Computed properties of Ag2TeBr4I2 (I4/m)

This crystal was derived from K2TeBr4I2 (I4/m; itself a constructed crystal) by replacing K by Ag.

Structure relaxed by HSE06 in our DFT code. Also run on that structure: r2SCAN-L (VASP). Relaxed separately: r2SCAN (our DFT code) and the machine-learned potential MACE-MPA-0.

Computing times, on virtual CPUs of a shared Intel Xeon server
Method | k-points | One run
HSE06 (our DFT code) | 6×6×6 | 64 s on 12 CPUs
HSE06 (VASP) | 2×2×2 | not given
r2SCAN (our DFT code) | 6×6×6 | 2.8 min on 1 CPU
r2SCAN-L (VASP) | 6×6×6 | not given
MACE-MPA-0 | n/a | under 1 s on 1 CPU
One run is the wall time to compute the 9-atom cell from scratch, at fixed geometry with those k-points, plus any analysis of its bands, orbitals and charges, which differs between methods. Semilocal runs correct the energies, forces and stresses of HSE06 (VASP) for a coarse k-mesh, and a single run's time leaves them out.

An atom moved by 2.2 Å as the cell relaxed, so its bonds may not be those that it was built with. The cell's proportions changed by 42% as it relaxed. Spin-orbit coupling is left out of the properties listed below, though the crystal holds I and Te. The formation energy's elemental references include the Br2 molecule and the I2 molecule. r2SCAN-L is an orbital-free form of r2SCAN, which takes the density's Laplacian in place of the kinetic energy density. r2SCAN-L typically makes a semiconductor's gap 0.8 eV too narrow.

Tetragonal, I4/m (No. 87), with a = 8.593 Å, c = 9.049 Å
Ag 4d (0, 1/2, 1/4)
Br 8h (0.313, 0.066, 0)
Te 2a (0, 0, 0)
I 4e (0, 0, 0.318)

At 0 K, PBEsol in our DFT code finds a vibration that is very soft or unstable.

Band gap (eV): HSE06 gives 1.09, r2SCAN gives 0.94, r2SCAN-L gives 0.76
Formation energy (eV/atom): HSE06 gives −0.340, r2SCAN gives −0.388, MACE-MPA-0 gives −0.413
Volume per atom (Å³): HSE06 gives 37.13, r2SCAN gives 35.46, MACE-MPA-0 gives 38.14

In HSE06 the gap is indirect. Local-orbital PBEsol in the program SIESTA disagrees on the volume per atom, giving 31.32 Å³.